Relaxed structures: PdY on amorphous HfO2

The learned potential PET-MAD made the oxide and the electrode by melting and quenching. DFT then relaxed the atoms toward forces of 0.1 eV/Å.

A periodic stack of oxide and electrode (Hf42O84Pd26Y25), relaxed in r2SCAN:
177
Lattice="10.5 0 0 0 10.5 0 0 0 25.3166" pbc="T T T"
O 9.787 0.229 0.175
Hf 8.223 5.65 0.15
O 1.1 6.178 0.222
Hf 2.976 2.015 0.357
Hf 6.291 2.935 0.571
O 8.278 3.596 0.688
O 4.289 8.424 0.819
Hf 5.289 10.232 0.802
Hf 5.435 6.553 1.063
O 3.414 6.026 1.267
O 6.975 9.167 1.359
O 4.751 1.735 1.52
Hf 10.359 3.604 1.519
O 9.653 5.509 1.536
O 1.855 3.053 1.591
O 1.737 8.431 1.601
O 2.145 0.542 1.713
O 9.716 8.275 1.869
Hf 0.226 10.146 1.932
O 7.305 6.447 2.097
O 5.356 4.714 2.329
Hf 0.557 6.773 2.367
O 10.267 1.786 2.455
O 6.891 2.479 2.588
O 4.767 10.169 2.751
O 8.749 10.338 2.838
Hf 3.419 8.663 2.937
O 1.153 4.828 2.98
Hf 7.954 8.398 2.99
Hf 3.421 5.191 3.139
O 4.81 7.183 3.096
Hf 1.858 1.848 3.473
Hf 7.041 4.648 3.506
Hf 5.128 1.75 3.572
O 3.495 3.191 3.646
Hf 8.474 1.602 3.685
O 8.896 3.721 3.694
O 2.233 6.981 3.728
O 0.877 10.332 3.933
O 9.876 6.492 4.128
O 6.514 8.873 4.317
O 3.417 0.897 4.507
O 6.683 0.946 4.63
O 0.754 2.683 4.846
O 5.929 3.508 4.811
Hf 0.093 4.574 4.782
O 7.169 6.116 4.834
O 3.615 8.732 5.026
O 8.938 8.8 4.964
O 4.128 5.608 5.081
Hf 5.515 7.357 5.196
O 9.022 0.979 5.571
Hf 0.03 9.906 5.769
O 1.511 5.304 5.963
Hf 2.573 7.012 5.995
Hf 7.33 9.986 6.006
Hf 8.923 7.03 6.091
Hf 3.585 0.12 6.33
O 0.615 7.913 6.286
Hf 4.606 3.844 6.391
O 9.382 4.926 6.396
O 7.053 7.868 6.605
O 1.725 10.195 6.83
O 3.672 2.134 6.873
O 4.461 7.357 6.92
O 5.502 10.266 6.904
Y 8.532 2.86 7.34
Y 0.58 5.357 8.098
Pd 3.522 5.439 8.343
Pd 8.809 10.165 8.321
Y 6.116 6.878 8.46
Pd 5.901 3.751 8.651
Y 1.064 9.014 8.738
Y 5.719 0.465 9.034
Y 2.861 2.604 9.014
Pd 9.101 7.405 9.013
Pd 8.391 4.762 9.447
Pd 0.033 3.136 9.483
Pd 8.037 1.768 9.896
Pd 2.276 7.076 10.237
Pd 3.103 0.057 10.272
Pd 4.908 8.188 10.678
Pd 5.2 2.409 11.055
Y 4.266 5.125 11.062
Y 0.26 1.029 11.167
Pd 7.144 6.46 11.163
Y 7.888 9.146 11.156
Y 10.291 6.038 11.474
Pd 1.438 3.716 11.802
Pd 0.146 8.776 11.804
Y 7.48 3.751 11.941
Pd 5.249 10.447 12.294
Y 2.851 8.9 12.633
Pd 8.273 1.08 12.663
Y 3.342 2.033 13.186
Y 5.807 7.144 13.526
Pd 8.745 7.274 13.499
Pd 5.202 4.193 13.787
Y 10.232 3.001 14.168
Y 2.576 5.371 14.212
Pd 6.873 9.521 14.248
Pd 1.026 7.81 14.412
Pd 7.964 4.706 14.619
Y 9.528 9.825 14.555
Y 6.739 1.786 14.948
Pd 4.381 0.064 15.002
Pd 3.664 7.57 15.697
Y 9.984 6.21 15.99
Pd 1.373 3.74 16.305
Pd 10.356 1.315 16.378
Y 2.07 9.973 16.45
Y 5.85 5.275 16.494
Y 3.974 2.377 16.974
Y 5.77 9.141 17.045
Pd 7.914 0.625 17.414
Y 8.515 3.293 17.513
Y 2.585 5.783 17.851
O 4.388 4.663 18.166
O 2.507 0.806 18.3
O 10.276 6.589 18.387
Hf 1.111 2.418 18.646
O 6.971 4.987 18.557
O 7.143 8.137 18.598
Hf 8.201 6.514 18.68
O 4.681 2.17 19.163
O 5.097 9.83 19.248
O 9.731 2.653 19.366
O 1.407 4.384 19.372
Hf 5.605 3.824 19.611
Hf 3.71 0.587 19.962
Hf 6.971 9.627 20.002
Hf 0.368 6.071 20.248
O 2.469 6.309 20.399
O 8.999 10.247 20.419
O 8.853 5.754 20.547
Hf 8.531 1.694 20.637
O 2.187 2.178 20.587
O 7.289 3.397 20.719
O 2.574 9.741 21.075
O 6.711 0.753 21.233
Hf 2.471 4.052 21.168
O 4.507 4.261 21.305
O 0.41 7.831 21.272
O 7.567 8.372 21.635
Hf 2.68 7.829 21.743
O 0.534 4.724 21.83
O 4.651 7.797 21.795
O 4.266 0.989 22.006
Hf 8.308 4.567 22.066
Hf 9.586 9.132 22.072
O 9.196 2.671 22.377
O 0.429 0.136 22.575
O 6.621 5.553 22.596
Hf 2.61 0.236 22.953
Hf 6.196 7.568 22.97
Hf 6.026 0.925 23.141
O 2.707 4.113 23.207
O 2.039 6.609 23.248
O 8.374 0.303 23.287
O 6.229 2.904 23.541
Hf 4.85 4.518 23.492
O 9.255 5.384 23.737
O 2.645 8.934 23.683
Hf 0.863 5.035 23.835
Hf 10.091 1.466 23.854
O 9.376 8.385 23.892
O 6.183 9.451 23.923
O 1.685 1.519 24.196
O 4.559 6.511 24.268
O 4.138 0.576 24.532
O 0.145 3.348 24.84
O 7.142 7.315 24.891
Hf 8.124 9.487 24.911
O 4.303 3.445 25.117
Hf 2.697 7.37 25.079
O 6.294 4.948 25.249
O 6.76 1.002 25.287

A periodic stack of oxide and electrode (Hf42O84Pd26Y25), relaxed in r2SCAN:
177
Lattice="10.5 0 0 0 10.5 0 0 0 25.1725" pbc="T T T"
O 1.368 9.294 0.034
O 6.357 6.382 0.13
O 2.873 1.595 0.191
Hf 0.751 4.347 0.209
O 2.788 4.652 0.248
O 4.434 9.564 0.24
O 5.282 4.066 0.3
O 9.471 0.487 0.471
O 9.393 7.875 0.526
O 7.157 9.36 0.525
Hf 7.47 4.274 0.681
Hf 1.153 0.66 0.8
O 9.334 3.079 0.784
Hf 4.41 6.03 0.85
Hf 0.844 7.493 1.233
O 2.957 7.533 1.238
O 5.411 1.463 1.367
Hf 3.663 3.044 1.381
Hf 7.517 7.584 1.354
O 0.555 5.586 1.908
O 1.571 3.187 1.959
Hf 8.983 1.611 2.217
Hf 3.981 9.171 2.242
O 7.604 5.579 2.349
O 5.505 7.626 2.326
O 2.367 10.341 2.286
O 7.299 3.03 2.439
O 4.18 4.93 2.471
O 0.248 0.825 2.643
O 0.272 8.352 3.026
O 4.035 2.611 3.32
O 8.031 8.097 3.328
O 7.717 0.604 3.448
Hf 5.879 1.719 3.379
O 4.925 10.384 3.509
Hf 0.836 4.213 3.605
O 9.526 3 3.71
Hf 1.21 10.003 4.028
Hf 7.976 4.392 4.085
O 3.09 8.692 4.115
O 9.843 5.482 4.284
Hf 6.251 7.392 4.295
Hf 4.166 4.475 4.435
O 2.256 5.343 4.511
Hf 9.634 7.447 4.502
O 6.094 3.599 4.697
O 4.601 6.436 4.799
O 9.975 0.247 4.987
O 1.107 2.922 5.196
O 7.48 6.117 5.185
Hf 7.895 10.188 5.342
O 2.372 0.429 5.436
O 6.023 1.055 5.42
O 6.186 8.969 5.41
O 0.904 8.156 5.456
Hf 4.312 10.147 5.547
Hf 2.727 7.136 5.597
Hf 9.744 2.169 5.812
O 3.735 3.142 5.881
O 8.852 8.492 6.027
O 8.42 3.694 6.057
O 3.841 8.532 6.621
Hf 5.536 2.644 6.716
O 8.299 0.918 6.822
Hf 2.285 2.12 6.811
O 4.184 1.027 7.174
O 0.276 2.216 7.478
Y 7.494 5.39 7.455
Y 0.129 8.279 7.649
Pd 4.753 4.903 8.046
Pd 2.157 5.916 7.97
Y 4.223 7.74 8.621
Y 10.472 4.011 8.812
Y 8.123 0.752 9.05
Pd 6.642 3.224 9.312
Pd 2.638 3.45 9.318
Y 4.301 1.118 9.41
Pd 9.205 6.682 9.385
Pd 2.136 9.378 9.872
Pd 6.509 6.726 10.013
Pd 6.103 9.5 9.981
Pd 9.914 9.276 10.292
Y 1.395 6.673 10.621
Y 1.076 1.275 10.9
Pd 8.982 2.76 10.889
Y 4.613 4.852 11.142
Pd 0.879 4.019 11.477
Y 8.346 5.309 11.723
Y 6.495 1.836 12.017
Pd 3.715 2.203 12.031
Y 7.566 8.787 12.128
Y 3.992 9.37 12.171
Pd 9.241 0.574 12.505
Y 0.419 8.9 13.018
Pd 2.945 6.754 13.067
Pd 0.247 5.958 13.363
Pd 2.002 0.694 13.572
Pd 10.187 2.768 13.811
Pd 5.623 3.793 13.935
Y 2.308 3.93 13.917
Pd 8.534 7.304 14.216
Y 5.483 6.645 14.504
Pd 6.178 9.43 14.67
Pd 3.161 8.974 14.849
Y 7.91 1.212 15.039
Y 4.449 1.22 15.092
Y 8.69 4.693 15.161
Y 0.781 0.857 16.049
Y 1.086 7.356 15.973
Pd 1.041 4.061 16.351
Pd 6.488 3.179 16.539
O 10.417 9.272 16.765
Y 8.211 8.476 16.887
Pd 6.568 6.071 17.21
Y 3.852 4.207 17.274
Pd 6.458 0.415 17.36
Y 4.432 8.701 17.439
Pd 9.886 5.928 17.629
O 2.097 8.07 18.048
O 1.411 0.597 18.134
Y 9.152 3.022 18.268
Hf 0.53 9.341 18.713
O 3.658 2.666 18.839
O 3.513 5.684 18.842
Hf 1.645 6.395 19.126
O 8.552 8.663 19.158
O 0.534 2.92 19.489
Hf 7.928 0.073 19.745
Hf 2.135 1.646 19.716
Hf 5.272 6.231 19.683
O 4.611 8.269 19.697
Hf 5.491 2.127 19.765
O 7.775 2.098 19.788
O 5.913 4.231 19.761
O 8.97 4.512 19.866
Hf 8.977 6.835 19.927
O 0.397 7.801 20.238
O 2.185 9.955 20.313
O 10.05 10.386 20.33
O 6.111 0.023 20.581
O 3.906 1.264 20.888
O 1.695 5.307 20.894
O 7.003 6.447 20.912
Hf 4.29 9.72 21.064
Hf 7.457 4.22 21.177
Hf 0.161 3.923 21.251
O 4.46 6.074 21.629
O 1.455 2.246 21.674
O 6.19 2.691 21.703
O 9.454 5.784 21.732
Hf 0.744 9.548 21.824
O 9.032 3.116 22.31
O 2.201 7.734 22.493
Hf 2.668 5.708 22.659
O 4.914 8.77 22.76
O 2.542 10.296 22.92
O 3.561 3.701 22.994
O 6.668 4.91 23.044
Hf 5.998 6.871 22.978
O 10.129 8.327 22.963
O 10.108 0.27 23.108
O 0.823 4.639 23.209
Hf 2.632 1.863 23.254
Hf 5.491 3.259 23.442
Hf 9.724 6.445 23.541
O 7.801 7.667 23.469
O 7.606 0.339 23.614
O 4.732 1.372 23.638
Hf 9.126 1.909 23.915
O 4.064 6.693 24.072
Hf 3.112 8.637 24.077
Hf 8.87 9.398 24.209
O 0.749 2.269 24.441
O 7.171 2.548 24.623
O 0.988 6.487 24.664
Hf 5.953 0.41 24.918
O 8.992 5.205 24.9

A periodic stack of oxide and electrode (Hf42O84Pd26Y25), relaxed in r2SCAN:
177
Lattice="10.5 0 0 0 10.5 0 0 0 25.8212" pbc="T T T"
Hf 3.666 9.446 0.018
Hf 0.988 2.054 0.116
Hf 3.408 4.775 0.145
Hf 8.822 5.022 0.112
Hf 8.769 9.832 0.303
Hf 5.869 7.036 0.511
O 2.37 0.643 0.617
O 10.189 8.312 0.689
O 5.045 3.275 0.818
O 4.929 0.485 0.945
O 7.229 8.746 1.04
O 7.569 0.986 1.249
O 1.835 5.783 1.244
O 2.085 8.498 1.288
O 2.373 3.225 1.414
O 7.25 5.725 1.597
O 4.696 8.437 1.678
O 0.003 2.519 1.85
O 9.811 5.26 1.82
O 4.578 5.697 1.823
O 9.646 10.387 2.111
Hf 3.171 7.109 2.386
Hf 6.192 9.945 2.431
Hf 3.198 1.311 2.479
Hf 5.809 4.158 2.512
Hf 0.959 4.307 2.551
Hf 0.341 8.798 2.598
O 7.736 3.425 2.694
Hf 8.843 1.736 2.779
O 1.759 10.359 3.102
O 4.469 0.095 3.493
O 4.538 2.933 3.488
Hf 8.437 5.533 3.463
O 9.275 7.432 3.508
O 1.379 7.312 3.602
O 2.523 5.044 3.671
O 7.402 0.613 3.756
O 6.264 8.713 3.933
O 2.086 2.198 4.055
O 6.395 5.208 4.142
O 10.085 4.364 4.202
O 3.702 7.594 4.332
O 9.663 1.645 4.727
O 10.214 9.559 4.816
Hf 1.258 0.41 4.972
Hf 3.42 3.47 5.125
Hf 4.738 9.189 5.105
Hf 2.304 6.329 5.236
Hf 8.205 0.219 5.532
O 8.203 6.138 5.479
Hf 9.484 7.689 5.535
O 4.106 5.309 5.768
O 2.805 10.045 5.897
Hf 0.044 3.287 6.02
O 1.712 4.346 5.997
O 6.078 0.017 6.119
Hf 6.136 5.792 6.108
O 4.016 2.112 6.431
O 0.699 6.985 6.362
O 5.448 7.701 6.407
O 8.245 8.949 6.437
O 1.087 1.654 6.606
O 8.017 1.464 7.072
Hf 5.917 1.852 7.118
O 6.019 3.931 7.104
Y 2.748 0.782 7.876
Y 6.564 8.756 7.968
Pd 9.343 4.056 8.25
Pd 7.819 6.28 8.508
Y 0.332 6.481 8.544
Y 8.633 1.259 9.271
Y 5.643 4.433 9.263
Pd 9.329 8.795 9.272
Pd 5.377 0.804 9.368
Pd 1.791 8.787 9.371
Pd 2.88 6.13 9.835
Pd 0.794 0.684 10.15
Y 0.713 3.512 10.241
Pd 3.398 2.325 10.581
Pd 8.122 3.898 10.739
Pd 7.043 9.655 10.784
Y 4.005 8.69 10.973
Y 7.68 6.795 11.136
Y 0.033 8.918 11.698
Y 6.284 1.919 11.847
Pd 0.619 5.872 11.768
Y 3.496 4.813 12.163
Pd 9.258 1.446 12.277
Y 1.649 1.352 12.773
Pd 6.322 4.628 13.1
Y 9.254 4.19 13.401
Pd 7.356 9.987 13.42
Pd 9.317 7.197 13.53
Pd 2.086 9.198 13.746
Pd 4.223 2.382 13.791
Pd 4.036 7.211 13.767
Pd 1.714 3.776 14.293
Y 4.645 10.167 14.273
Y 6.768 7.233 14.561
Y 1.264 6.514 14.748
Y 9.511 9.779 15.135
Y 7.072 2.03 15.247
Pd 9.923 2.013 15.237
Y 4.563 4.566 15.467
Pd 7.641 4.748 16.041
Y 2.031 1.543 16.242
Pd 6.532 9.641 16.26
Pd 10.354 4.442 16.368
Pd 1.284 9.131 16.453
Pd 4.771 1.357 16.727
Y 3.657 7.943 16.772
Pd 6.391 7.008 17.26
Y 9.424 6.716 17.864
O 1.92 2.401 18.297
Y 1.852 4.695 18.323
Y 9.479 1.995 18.357
Y 6.183 4.467 18.533
O 3.689 8.797 18.804
Hf 5.633 9.323 18.796
Hf 3.721 1.846 19.134
O 3.983 3.892 19.137
Hf 1.629 9.434 19.142
O 10.224 8.319 19.391
O 8.08 0.698 19.532
O 0.124 0.353 19.558
O 5.377 0.594 19.617
O 7.52 3.264 19.841
O 7.206 8.593 19.938
O 8.712 5.779 19.997
O 10.312 3.031 20.117
O 2.535 0.525 20.211
O 2.252 5.734 20.465
O 5.576 5.677 20.463
Hf 9.025 9.654 20.469
Hf 0.483 6.773 20.731
Hf 6.705 1.612 20.767
Hf 7.176 6.808 20.902
Hf 3.844 4.674 21.014
O 1.696 8.463 21.116
Hf 0.88 1.597 21.168
O 4.709 2.394 21.221
Hf 8.936 4.003 21.293
O 9.193 7.801 21.657
O 2.246 3.333 21.91
O 4.592 9.165 21.909
O 7.363 0.049 22
O 9.991 0.219 21.974
O 10.461 5.278 22.067
O 7.729 2.609 22.351
O 7.687 5.317 22.452
Hf 2.782 9.496 22.525
O 2.103 0.868 22.719
O 10.224 2.683 22.729
O 6.801 7.748 22.706
O 4.51 4.467 22.86
Hf 3.71 2.217 23.103
Hf 5.986 9.513 23.305
Hf 8.815 1.1 23.355
Hf 0.995 4.26 23.518
Hf 8.697 7.281 23.556
Hf 6.301 4.505 23.835
O 4.217 0.194 23.961
O 5.486 2.564 24.039
O 8.868 9.082 24.198
O 2.283 8.659 24.337
O 2.184 5.622 24.449
O 7.186 0.447 24.559
O 2.455 3.006 24.593
O 10.104 6.267 24.695
O 7.502 6.284 24.934
O 5.315 8.502 24.936
O 9.923 0.946 25.126
O 5.147 5.489 25.131
O 10.471 3.775 25.225
O 7.556 3.54 25.266
Hf 1.355 7.231 25.544
Hf 6.187 1.826 25.787
